Relaxed structures from a DFT study of an adlayer of C6H6 on Si-terminated tetragonal WSi2(112)

They can include metastable forms and reference structures, such as a clean host or a free molecule. Learned potentials proposed many of the starting structures, and made any amorphous part.

A slab (C12H12Si80W32), relaxed in rev-vdW-DF2 with the first 64 atoms held:
136
Lattice="12.8777 0 0 -0.055 12.8776 0 0 0 27.5" pbc="T T F"
Si 3.079 3.092 6
Si 9.518 3.092 6
Si 6.285 6.311 6
Si 12.723 6.311 6
Si 3.051 9.531 6
Si 9.49 9.531 6
Si 6.257 12.75 6
Si 12.696 12.75 6
Si 5.51 2.3 6.67
Si 11.949 2.3 6.67
Si 2.277 5.519 6.67
Si 8.715 5.519 6.67
Si 5.482 8.739 6.67
Si 11.921 8.739 6.67
Si 2.249 11.958 6.67
Si 8.688 11.958 6.67
W 1.479 1.485 7.322
W 7.918 1.485 7.322
W 4.685 4.705 7.322
W 11.123 4.705 7.322
W 1.451 7.924 7.322
W 7.89 7.924 7.322
W 4.657 11.144 7.322
W 11.096 11.144 7.322
Si 3.887 0.671 7.973
Si 10.326 0.671 7.973
Si 0.654 3.89 7.973
Si 7.093 3.89 7.973
Si 3.86 7.109 7.973
Si 10.299 7.109 7.973
Si 0.626 10.329 7.973
Si 7.065 10.329 7.973
Si 3.085 3.098 8.643
Si 9.524 3.098 8.643
Si 6.29 6.317 8.643
Si 12.729 6.317 8.643
Si 3.057 9.537 8.643
Si 9.496 9.537 8.643
Si 6.263 12.756 8.643
Si 12.702 12.756 8.643
W 5.493 2.283 9.294
W 11.932 2.283 9.294
W 2.26 5.503 9.294
W 8.699 5.503 9.294
W 5.465 8.722 9.294
W 11.904 8.722 9.294
W 2.232 11.941 9.294
W 8.671 11.941 9.294
Si 1.462 1.469 9.946
Si 7.901 1.469 9.946
Si 4.668 4.688 9.946
Si 11.107 4.688 9.946
Si 1.435 7.907 9.946
Si 7.874 7.907 9.946
Si 4.64 11.127 9.946
Si 11.079 11.127 9.946
Si 3.893 0.676 10.616
Si 10.332 0.676 10.616
Si 0.66 3.896 10.616
Si 7.099 3.896 10.616
Si 3.866 7.115 10.616
Si 10.304 7.115 10.616
Si 0.632 10.335 10.616
Si 7.071 10.335 10.616
W 3.081 3.095 11.255
W 9.52 3.089 11.282
W 6.283 6.312 11.262
W 12.719 6.312 11.26
W 3.051 9.532 11.274
W 9.488 9.533 11.265
W 6.26 12.745 11.263
W 12.695 12.748 11.251
Si 8.704 5.53 11.849
Si 5.507 2.296 11.877
Si 11.939 2.301 11.878
Si 2.272 5.52 11.88
Si 5.487 8.731 11.88
Si 11.928 8.733 11.87
Si 2.253 11.947 11.876
Si 8.684 11.955 11.876
Si 11.054 11.111 12.736
Si 1.455 1.458 12.75
Si 7.887 1.468 12.761
Si 4.66 4.686 12.761
Si 11.12 4.671 12.785
Si 1.428 7.897 12.778
Si 7.861 7.898 12.814
Si 4.625 11.13 12.78
W 3.908 0.701 13.173
W 10.364 0.693 13.181
W 0.684 3.909 13.173
W 7.121 3.915 13.179
W 3.886 7.138 13.18
W 10.334 7.139 13.175
W 0.654 10.363 13.181
W 7.095 10.363 13.188
Si 12.636 12.686 13.836
Si 9.538 3.043 13.906
Si 3.044 3.073 13.876
Si 6.277 6.304 13.879
Si 12.704 6.294 13.877
Si 9.464 9.523 13.882
Si 3.009 9.554 13.896
Si 6.221 12.75 13.879
Si 8.87 5.464 14.321
Si 5.487 2.402 14.367
Si 2.308 5.563 14.379
Si 5.415 8.896 14.379
Si 11.906 8.858 14.36
Si 8.672 12.088 14.377
Si 12.222 2.18 14.513
Si 2.136 12.226 14.514
C 12.562 1.757 16.453
C 1.718 12.559 16.454
C 12.255 0.322 16.678
C 2.077 1.12 16.7
C 1.121 2.07 16.701
C 0.285 12.244 16.679
H 11.208 0.036 16.809
H 0.007 11.195 16.811
H 3.121 1.396 16.869
H 1.392 3.116 16.869
H 11.884 2.423 17.013
H 6.952 6.687 16.987
H 2.393 11.883 17.005
H 8.09 4.47 17.052
C 8.681 5.388 17.108
C 8.038 6.636 17.092
C 8.788 7.806 17.195
H 8.291 8.778 17.16
H 10.568 4.346 17.306
C 10.073 5.319 17.276
C 10.177 7.731 17.331
C 10.819 6.49 17.381
H 10.765 8.649 17.41
H 11.904 6.44 17.492

A slab (C12H12Si80W32), relaxed in rev-vdW-DF2 with the first 64 atoms held:
136
Lattice="12.8777 0 0 -0.055 12.8776 0 0 0 27.5" pbc="T T F"
Si 3.079 3.092 6
Si 9.518 3.092 6
Si 6.285 6.311 6
Si 12.723 6.311 6
Si 3.051 9.531 6
Si 9.49 9.531 6
Si 6.257 12.75 6
Si 12.696 12.75 6
Si 5.51 2.3 6.67
Si 11.949 2.3 6.67
Si 2.277 5.519 6.67
Si 8.715 5.519 6.67
Si 5.482 8.739 6.67
Si 11.921 8.739 6.67
Si 2.249 11.958 6.67
Si 8.688 11.958 6.67
W 1.479 1.485 7.322
W 7.918 1.485 7.322
W 4.685 4.705 7.322
W 11.123 4.705 7.322
W 1.451 7.924 7.322
W 7.89 7.924 7.322
W 4.657 11.144 7.322
W 11.096 11.144 7.322
Si 3.887 0.671 7.973
Si 10.326 0.671 7.973
Si 0.654 3.89 7.973
Si 7.093 3.89 7.973
Si 3.86 7.109 7.973
Si 10.299 7.109 7.973
Si 0.626 10.329 7.973
Si 7.065 10.329 7.973
Si 3.085 3.098 8.643
Si 9.524 3.098 8.643
Si 6.29 6.317 8.643
Si 12.729 6.317 8.643
Si 3.057 9.537 8.643
Si 9.496 9.537 8.643
Si 6.263 12.756 8.643
Si 12.702 12.756 8.643
W 5.493 2.283 9.294
W 11.932 2.283 9.294
W 2.26 5.503 9.294
W 8.699 5.503 9.294
W 5.465 8.722 9.294
W 11.904 8.722 9.294
W 2.232 11.941 9.294
W 8.671 11.941 9.294
Si 1.462 1.469 9.946
Si 7.901 1.469 9.946
Si 4.668 4.688 9.946
Si 11.107 4.688 9.946
Si 1.435 7.907 9.946
Si 7.874 7.907 9.946
Si 4.64 11.127 9.946
Si 11.079 11.127 9.946
Si 3.893 0.676 10.616
Si 10.332 0.676 10.616
Si 0.66 3.896 10.616
Si 7.099 3.896 10.616
Si 3.866 7.115 10.616
Si 10.304 7.115 10.616
Si 0.632 10.335 10.616
Si 7.071 10.335 10.616
W 6.283 6.309 11.249
W 3.076 3.089 11.268
W 9.516 3.094 11.278
W 12.726 6.308 11.259
W 3.054 9.529 11.276
W 9.493 9.532 11.254
W 6.251 12.753 11.264
W 12.698 12.75 11.268
Si 5.506 2.296 11.876
Si 11.936 2.313 11.854
Si 2.268 5.528 11.875
Si 8.725 5.508 11.875
Si 5.475 8.737 11.879
Si 11.922 8.735 11.88
Si 2.241 11.957 11.875
Si 8.684 11.955 11.881
Si 4.655 4.658 12.738
Si 1.47 1.454 12.762
Si 7.904 1.456 12.768
Si 11.094 4.688 12.828
Si 1.426 7.896 12.775
Si 7.868 7.892 12.754
Si 4.654 11.105 12.765
Si 11.073 11.117 12.754
W 3.919 0.702 13.19
W 10.348 0.7 13.17
W 0.686 3.929 13.178
W 7.114 3.925 13.173
W 3.896 7.135 13.184
W 10.318 7.142 13.167
W 7.098 10.348 13.172
W 0.656 10.359 13.185
Si 6.232 6.239 13.836
Si 3.075 3.054 13.89
Si 9.501 3.101 13.909
Si 12.713 6.292 13.873
Si 3.079 9.466 13.9
Si 9.473 9.492 13.877
Si 6.258 12.703 13.881
Si 12.698 12.703 13.886
Si 12.134 2.215 14.319
Si 5.671 2.263 14.374
Si 2.448 5.46 14.37
Si 11.976 8.754 14.379
Si 2.489 11.829 14.362
Si 8.81 11.924 14.375
Si 8.647 5.716 14.504
Si 5.81 8.586 14.52
C 8.221 6.072 16.442
C 6.149 8.166 16.458
C 6.786 5.769 16.67
C 5.832 6.734 16.68
C 8.538 7.508 16.688
C 7.59 8.466 16.695
H 6.498 4.723 16.8
H 4.784 6.456 16.819
H 9.585 7.775 16.852
H 7.87 9.509 16.866
H 8.889 5.391 16.997
H 5.479 8.841 17.016
C 11.249 1.173 17.314
H 10.203 1.486 17.274
C 0.733 1.731 17.338
C 12.268 2.133 17.294
H 1.527 2.48 17.314
H 12.019 3.196 17.277
H 10.723 11.944 17.338
H 2.096 0.061 17.414
C 1.051 0.375 17.388
H 0.226 11.231 17.4
C -0.024 12.294 17.387
C 11.516 12.693 17.352

A slab (C18H18Si80W32), relaxed in rev-vdW-DF2 with the first 64 atoms held:
148
Lattice="12.8777 0 0 -0.055 12.8776 0 0 0 27.5" pbc="T T F"
Si 3.079 3.092 6
Si 9.518 3.092 6
Si 6.285 6.311 6
Si 12.723 6.311 6
Si 3.051 9.531 6
Si 9.49 9.531 6
Si 6.257 12.75 6
Si 12.696 12.75 6
Si 5.51 2.3 6.67
Si 11.949 2.3 6.67
Si 2.277 5.519 6.67
Si 8.715 5.519 6.67
Si 5.482 8.739 6.67
Si 11.921 8.739 6.67
Si 2.249 11.958 6.67
Si 8.688 11.958 6.67
W 1.479 1.485 7.322
W 7.918 1.485 7.322
W 4.685 4.705 7.322
W 11.123 4.705 7.322
W 1.451 7.924 7.322
W 7.89 7.924 7.322
W 4.657 11.144 7.322
W 11.096 11.144 7.322
Si 3.887 0.671 7.973
Si 10.326 0.671 7.973
Si 0.654 3.89 7.973
Si 7.093 3.89 7.973
Si 3.86 7.109 7.973
Si 10.299 7.109 7.973
Si 0.626 10.329 7.973
Si 7.065 10.329 7.973
Si 3.085 3.098 8.643
Si 9.524 3.098 8.643
Si 6.29 6.317 8.643
Si 12.729 6.317 8.643
Si 3.057 9.537 8.643
Si 9.496 9.537 8.643
Si 6.263 12.756 8.643
Si 12.702 12.756 8.643
W 5.493 2.283 9.294
W 11.932 2.283 9.294
W 2.26 5.503 9.294
W 8.699 5.503 9.294
W 5.465 8.722 9.294
W 11.904 8.722 9.294
W 2.232 11.941 9.294
W 8.671 11.941 9.294
Si 1.462 1.469 9.946
Si 7.901 1.469 9.946
Si 4.668 4.688 9.946
Si 11.107 4.688 9.946
Si 1.435 7.907 9.946
Si 7.874 7.907 9.946
Si 4.64 11.127 9.946
Si 11.079 11.127 9.946
Si 3.893 0.676 10.616
Si 10.332 0.676 10.616
Si 0.66 3.896 10.616
Si 7.099 3.896 10.616
Si 3.866 7.115 10.616
Si 10.304 7.115 10.616
Si 0.632 10.335 10.616
Si 7.071 10.335 10.616
W 3.074 3.097 11.244
W 3.054 9.534 11.24
W 9.495 9.526 11.244
W 9.524 3.098 11.26
W 6.291 6.316 11.262
W 12.722 6.31 11.281
W 6.269 12.762 11.27
W 12.7 12.757 11.262
Si 5.518 2.29 11.888
Si 11.939 2.31 11.88
Si 2.266 5.529 11.886
Si 8.725 5.51 11.88
Si 5.483 8.731 11.889
Si 11.931 8.729 11.887
Si 2.241 11.959 11.889
Si 8.677 11.967 11.888
Si 1.462 1.442 12.729
Si 7.846 7.908 12.729
Si 7.896 1.464 12.831
Si 4.657 4.669 12.764
Si 11.106 4.688 12.8
Si 1.412 7.884 12.793
Si 4.631 11.119 12.761
Si 11.06 11.115 12.764
W 3.909 0.694 13.149
W 3.88 7.138 13.147
W 0.655 10.35 13.147
W 7.086 10.352 13.148
W 10.358 0.685 13.167
W 0.694 3.914 13.18
W 7.107 3.922 13.167
W 10.322 7.151 13.18
Si 3.014 3.012 13.845
Si 2.973 9.453 13.841
Si 9.408 9.467 13.845
Si 9.491 3.065 13.874
Si 6.199 6.316 13.9
Si 12.709 6.298 13.914
Si 6.225 12.719 13.906
Si 12.701 12.665 13.9
Si 12.141 2.19 14.343
Si 8.605 5.712 14.343
Si 5.404 2.503 14.501
Si 2.538 5.428 14.512
Si 5.376 8.988 14.506
Si 11.825 9.004 14.512
Si 2.495 11.857 14.505
Si 8.886 11.857 14.501
C 4.964 2.867 16.444
C 9.249 11.418 16.444
C 2.916 4.992 16.454
C 4.928 9.33 16.459
C 11.384 9.38 16.454
C 2.835 11.413 16.458
C 3.523 2.589 16.663
C 2.581 3.567 16.677
C 5.297 4.297 16.686
C 4.362 5.269 16.686
C 3.495 9.021 16.669
C 9.961 9.039 16.675
C 2.532 9.979 16.669
C 8.978 9.975 16.662
C 5.226 10.767 16.709
C 11.654 10.828 16.687
C 4.27 11.718 16.709
C 10.678 11.759 16.687
H 3.208 1.551 16.793
H 1.53 3.301 16.811
H 6.347 4.552 16.85
H 3.202 7.976 16.794
H 9.7 7.986 16.809
H 1.489 9.681 16.794
H 7.942 9.656 16.791
H 4.666 6.303 16.856
H 6.264 11.054 16.884
H 12.687 11.137 16.857
H 4.553 12.758 16.884
H 10.928 12.81 16.852
H 5.62 2.182 17.008
H 2.255 5.672 17.018
H 5.596 8.654 17.019
H 12.067 8.723 17.019
H 2.155 12.079 17.017
H 8.561 12.071 17.007

A slab (C18H18Si80W32), relaxed in rev-vdW-DF2 with the first 64 atoms held:
148
Lattice="12.8777 0 0 -0.055 12.8776 0 0 0 27.5" pbc="T T F"
Si 3.079 3.092 6
Si 9.518 3.092 6
Si 6.285 6.311 6
Si 12.723 6.311 6
Si 3.051 9.531 6
Si 9.49 9.531 6
Si 6.257 12.75 6
Si 12.696 12.75 6
Si 5.51 2.3 6.67
Si 11.949 2.3 6.67
Si 2.277 5.519 6.67
Si 8.715 5.519 6.67
Si 5.482 8.739 6.67
Si 11.921 8.739 6.67
Si 2.249 11.958 6.67
Si 8.688 11.958 6.67
W 1.479 1.485 7.322
W 7.918 1.485 7.322
W 4.685 4.705 7.322
W 11.123 4.705 7.322
W 1.451 7.924 7.322
W 7.89 7.924 7.322
W 4.657 11.144 7.322
W 11.096 11.144 7.322
Si 3.887 0.671 7.973
Si 10.326 0.671 7.973
Si 0.654 3.89 7.973
Si 7.093 3.89 7.973
Si 3.86 7.109 7.973
Si 10.299 7.109 7.973
Si 0.626 10.329 7.973
Si 7.065 10.329 7.973
Si 3.085 3.098 8.643
Si 9.524 3.098 8.643
Si 6.29 6.317 8.643
Si 12.729 6.317 8.643
Si 3.057 9.537 8.643
Si 9.496 9.537 8.643
Si 6.263 12.756 8.643
Si 12.702 12.756 8.643
W 5.493 2.283 9.294
W 11.932 2.283 9.294
W 2.26 5.503 9.294
W 8.699 5.503 9.294
W 5.465 8.722 9.294
W 11.904 8.722 9.294
W 2.232 11.941 9.294
W 8.671 11.941 9.294
Si 1.462 1.469 9.946
Si 7.901 1.469 9.946
Si 4.668 4.688 9.946
Si 11.107 4.688 9.946
Si 1.435 7.907 9.946
Si 7.874 7.907 9.946
Si 4.64 11.127 9.946
Si 11.079 11.127 9.946
Si 3.893 0.676 10.616
Si 10.332 0.676 10.616
Si 0.66 3.896 10.616
Si 7.099 3.896 10.616
Si 3.866 7.115 10.616
Si 10.304 7.115 10.616
Si 0.632 10.335 10.616
Si 7.071 10.335 10.616
W 6.286 6.304 11.247
W 12.725 6.305 11.247
W 3.078 3.09 11.276
W 9.516 3.093 11.274
W 3.057 9.539 11.264
W 9.497 9.538 11.268
W 6.253 12.756 11.264
W 12.697 12.754 11.258
Si 5.522 2.288 11.879
Si 11.965 2.291 11.87
Si 2.273 5.511 11.884
Si 8.712 5.512 11.883
Si 5.471 8.741 11.883
Si 11.911 8.74 11.883
Si 2.243 11.966 11.877
Si 8.68 11.967 11.855
Si 4.635 4.688 12.729
Si 11.073 4.687 12.729
Si 1.455 1.458 12.799
Si 7.891 1.46 12.806
Si 1.418 7.902 12.752
Si 7.856 7.9 12.751
Si 4.649 11.114 12.78
Si 11.094 11.115 12.783
W 3.881 7.131 13.146
W 10.32 7.13 13.148
W 3.92 0.698 13.187
W 10.362 0.699 13.169
W 0.679 3.932 13.189
W 7.119 3.931 13.189
W 0.658 10.342 13.172
W 7.096 10.339 13.166
Si 6.194 6.25 13.845
Si 12.634 6.252 13.846
Si 3.013 3.113 13.903
Si 9.456 3.107 13.9
Si 3.058 9.465 13.897
Si 9.493 9.466 13.9
Si 6.24 12.725 13.886
Si 12.678 12.731 13.876
Si 11.836 2.518 14.343
Si 8.809 11.912 14.308
Si 5.383 2.548 14.359
Si 2.377 11.892 14.353
Si 8.582 5.848 14.519
Si 2.141 5.857 14.522
Si 5.685 8.645 14.5
Si 12.118 8.645 14.499
C 6.01 8.207 16.449
C 1.712 6.195 16.468
C 8.149 6.179 16.467
C 12.456 8.227 16.451
C 6.726 5.832 16.689
C 0.29 5.851 16.694
C 5.741 6.765 16.672
C 12.184 6.785 16.679
C 1.982 7.641 16.71
C 8.415 7.626 16.712
C 1.004 8.571 16.706
C 7.434 8.551 16.706
H 0.032 4.797 16.83
H 6.469 4.779 16.823
H 4.704 6.445 16.798
H 11.147 6.469 16.808
H 3.014 7.95 16.886
H 9.448 7.935 16.886
H 1.254 9.622 16.869
H 7.675 9.603 16.869
H 2.399 5.535 17.024
H 8.837 5.52 17.025
H 5.313 8.862 17
H 11.761 8.882 17.004
C 8.805 0.908 17.336
H 7.9 1.519 17.318
H 9.733 10.514 17.322
C 9.812 11.603 17.323
H 11.974 11.601 17.348
H 7.667 11.917 17.305
C 11.068 12.211 17.349
C 8.651 12.391 17.308
C 11.219 0.726 17.367
H 12.202 1.202 17.388
C 10.062 1.511 17.366
H 10.146 2.601 17.385

A slab (C18H18Si80W32), relaxed in rev-vdW-DF2 with the first 64 atoms held:
148
Lattice="12.8777 0 0 -0.055 12.8776 0 0 0 27.5" pbc="T T F"
Si 3.079 3.092 6
Si 9.518 3.092 6
Si 6.285 6.311 6
Si 12.723 6.311 6
Si 3.051 9.531 6
Si 9.49 9.531 6
Si 6.257 12.75 6
Si 12.696 12.75 6
Si 5.51 2.3 6.67
Si 11.949 2.3 6.67
Si 2.277 5.519 6.67
Si 8.715 5.519 6.67
Si 5.482 8.739 6.67
Si 11.921 8.739 6.67
Si 2.249 11.958 6.67
Si 8.688 11.958 6.67
W 1.479 1.485 7.322
W 7.918 1.485 7.322
W 4.685 4.705 7.322
W 11.123 4.705 7.322
W 1.451 7.924 7.322
W 7.89 7.924 7.322
W 4.657 11.144 7.322
W 11.096 11.144 7.322
Si 3.887 0.671 7.973
Si 10.326 0.671 7.973
Si 0.654 3.89 7.973
Si 7.093 3.89 7.973
Si 3.86 7.109 7.973
Si 10.299 7.109 7.973
Si 0.626 10.329 7.973
Si 7.065 10.329 7.973
Si 3.085 3.098 8.643
Si 9.524 3.098 8.643
Si 6.29 6.317 8.643
Si 12.729 6.317 8.643
Si 3.057 9.537 8.643
Si 9.496 9.537 8.643
Si 6.263 12.756 8.643
Si 12.702 12.756 8.643
W 5.493 2.283 9.294
W 11.932 2.283 9.294
W 2.26 5.503 9.294
W 8.699 5.503 9.294
W 5.465 8.722 9.294
W 11.904 8.722 9.294
W 2.232 11.941 9.294
W 8.671 11.941 9.294
Si 1.462 1.469 9.946
Si 7.901 1.469 9.946
Si 4.668 4.688 9.946
Si 11.107 4.688 9.946
Si 1.435 7.907 9.946
Si 7.874 7.907 9.946
Si 4.64 11.127 9.946
Si 11.079 11.127 9.946
Si 3.893 0.676 10.616
Si 10.332 0.676 10.616
Si 0.66 3.896 10.616
Si 7.099 3.896 10.616
Si 3.866 7.115 10.616
Si 10.304 7.115 10.616
Si 0.632 10.335 10.616
Si 7.071 10.335 10.616
W 6.287 6.306 11.246
W 12.726 6.312 11.245
W 3.082 3.091 11.277
W 9.511 3.109 11.259
W 3.057 9.539 11.262
W 9.498 9.536 11.272
W 12.714 12.75 11.25
W 6.253 12.758 11.275
Si 5.522 2.288 11.878
Si 11.957 2.308 11.899
Si 2.265 5.505 11.898
Si 8.718 5.509 11.888
Si 5.476 8.746 11.89
Si 11.908 8.742 11.888
Si 2.245 11.96 11.873
Si 8.682 11.956 11.874
Si 4.637 4.689 12.726
Si 11.084 4.679 12.74
Si 1.458 1.469 12.77
Si 7.903 1.453 12.81
Si 1.414 7.899 12.764
Si 7.859 7.9 12.761
Si 4.649 11.112 12.784
Si 11.074 11.12 12.803
W 10.353 0.688 13.069
W 3.882 7.13 13.147
W 3.916 0.697 13.2
W 0.655 3.912 13.181
W 7.121 3.927 13.191
W 10.32 7.132 13.151
W 0.653 10.347 13.179
W 7.097 10.343 13.164
Si 6.198 6.251 13.845
Si 9.484 3.046 13.88
Si 2.989 3.111 13.911
Si 12.628 6.229 13.852
Si 3.066 9.466 13.89
Si 9.471 9.497 13.909
Si 6.254 12.7 13.899
Si 12.627 12.746 13.862
Si 5.397 2.526 14.342
Si 2.326 11.917 14.336
Si 11.846 2.311 14.549
Si 2.144 5.822 14.515
Si 8.596 5.82 14.519
Si 5.71 8.643 14.511
Si 12.111 8.638 14.502
Si 8.841 12.01 14.464
C 12.464 8.204 16.45
C 9.239 12.474 16.404
C 11.349 1.743 16.472
C 1.722 6.172 16.464
C 8.161 6.169 16.467
C 6.03 8.204 16.461
C 8.955 1.027 16.628
C 10.681 12.201 16.641
C 11.673 0.302 16.667
C 9.894 2.002 16.668
C 0.299 5.827 16.685
C 6.737 5.825 16.69
C 5.755 6.762 16.679
C 12.192 6.762 16.67
C 1.99 7.618 16.703
C 8.433 7.614 16.714
C 1.012 8.547 16.7
C 7.456 8.543 16.717
H 7.901 1.287 16.762
H 0.041 4.774 16.821
H 6.477 4.772 16.822
H 4.718 6.446 16.807
H 11.155 6.444 16.797
H 10.987 11.161 16.789
H 12.714 0.04 16.875
H 9.585 3.03 16.88
H 3.023 7.927 16.875
H 9.466 7.919 16.89
H 1.261 9.599 16.864
H 7.704 9.593 16.89
H 2.408 5.511 17.021
H 8.845 5.508 17.027
H 5.335 8.861 17.011
H 11.771 8.854 17.012
H 8.583 11.798 16.98
H 11.972 2.39 17.112

A slab (C18H18Si80W32), relaxed in rev-vdW-DF2 with the first 64 atoms held:
148
Lattice="12.8777 0 0 -0.055 12.8776 0 0 0 27.5" pbc="T T F"
Si 3.079 3.092 6
Si 9.518 3.092 6
Si 6.285 6.311 6
Si 12.723 6.311 6
Si 3.051 9.531 6
Si 9.49 9.531 6
Si 6.257 12.75 6
Si 12.696 12.75 6
Si 5.51 2.3 6.67
Si 11.949 2.3 6.67
Si 2.277 5.519 6.67
Si 8.715 5.519 6.67
Si 5.482 8.739 6.67
Si 11.921 8.739 6.67
Si 2.249 11.958 6.67
Si 8.688 11.958 6.67
W 1.479 1.485 7.322
W 7.918 1.485 7.322
W 4.685 4.705 7.322
W 11.123 4.705 7.322
W 1.451 7.924 7.322
W 7.89 7.924 7.322
W 4.657 11.144 7.322
W 11.096 11.144 7.322
Si 3.887 0.671 7.973
Si 10.326 0.671 7.973
Si 0.654 3.89 7.973
Si 7.093 3.89 7.973
Si 3.86 7.109 7.973
Si 10.299 7.109 7.973
Si 0.626 10.329 7.973
Si 7.065 10.329 7.973
Si 3.085 3.098 8.643
Si 9.524 3.098 8.643
Si 6.29 6.317 8.643
Si 12.729 6.317 8.643
Si 3.057 9.537 8.643
Si 9.496 9.537 8.643
Si 6.263 12.756 8.643
Si 12.702 12.756 8.643
W 5.493 2.283 9.294
W 11.932 2.283 9.294
W 2.26 5.503 9.294
W 8.699 5.503 9.294
W 5.465 8.722 9.294
W 11.904 8.722 9.294
W 2.232 11.941 9.294
W 8.671 11.941 9.294
Si 1.462 1.469 9.946
Si 7.901 1.469 9.946
Si 4.668 4.688 9.946
Si 11.107 4.688 9.946
Si 1.435 7.907 9.946
Si 7.874 7.907 9.946
Si 4.64 11.127 9.946
Si 11.079 11.127 9.946
Si 3.893 0.676 10.616
Si 10.332 0.676 10.616
Si 0.66 3.896 10.616
Si 7.099 3.896 10.616
Si 3.866 7.115 10.616
Si 10.304 7.115 10.616
Si 0.632 10.335 10.616
Si 7.071 10.335 10.616
W 3.076 3.089 11.27
W 9.515 3.09 11.271
W 6.281 6.309 11.272
W 12.718 6.31 11.269
W 3.046 9.53 11.272
W 9.489 9.527 11.267
W 6.253 12.747 11.273
W 12.694 12.747 11.27
Si 5.511 2.291 11.856
Si 11.954 2.289 11.852
Si 2.276 5.516 11.88
Si 8.714 5.517 11.886
Si 5.487 8.727 11.854
Si 11.918 8.734 11.888
Si 2.244 11.952 11.889
Si 8.691 11.95 11.876
Si 11.088 4.702 12.749
Si 4.622 11.14 12.747
Si 1.446 1.466 12.764
Si 7.883 1.465 12.754
Si 4.647 4.694 12.756
Si 1.413 7.909 12.757
Si 7.859 7.908 12.765
Si 11.063 11.125 12.761
W 3.922 0.7 13.184
W 10.361 0.7 13.183
W 0.689 3.923 13.179
W 7.127 3.92 13.176
W 3.894 7.138 13.185
W 10.332 7.139 13.187
W 0.659 10.36 13.184
W 7.101 10.36 13.177
Si 3.025 3.095 13.885
Si 9.455 3.097 13.882
Si 6.237 6.312 13.892
Si 12.679 6.319 13.889
Si 2.994 9.538 13.883
Si 9.446 9.539 13.885
Si 6.211 12.75 13.896
Si 12.649 12.757 13.89
Si 5.414 2.522 14.328
Si 11.825 2.557 14.321
Si 5.365 8.987 14.324
Si 2.175 5.741 14.385
Si 8.608 5.747 14.401
Si 11.827 8.953 14.409
Si 2.143 12.184 14.408
Si 8.594 12.174 14.374
H 3.668 3.87 16.946
H 10.526 1.847 16.986
H 10.258 4.334 16.958
C 11.394 2.495 17.135
C 11.24 3.89 17.14
H 5.313 5.713 17.121
H 3.674 10.24 17.094
C 4.712 3.646 17.174
H 4.508 7.897 17.172
C 5.218 8.725 17.222
C 4.745 10.046 17.188
H 5.277 12.132 17.202
H 4.399 1.507 17.252
C 5.127 2.318 17.337
C 5.639 4.683 17.273
C 12.35 4.71 17.334
H 12.236 5.796 17.316
C 5.647 11.107 17.257
H 12.771 0.84 17.356
C 12.656 1.926 17.358
H 6.96 7.449 17.377
C 6.59 8.475 17.352
C 7.488 9.538 17.419
C 7.016 10.852 17.367
H 7.726 11.682 17.408
C 0.732 4.139 17.538
C 6.979 4.396 17.541
H 8.56 9.345 17.497
C 6.467 2.035 17.621
C 0.884 2.751 17.556
H 7.71 5.205 17.612
H 1.869 2.308 17.721
C 7.391 3.074 17.72
H 1.598 4.786 17.691
H 6.792 1.002 17.759
H 8.437 2.853 17.942
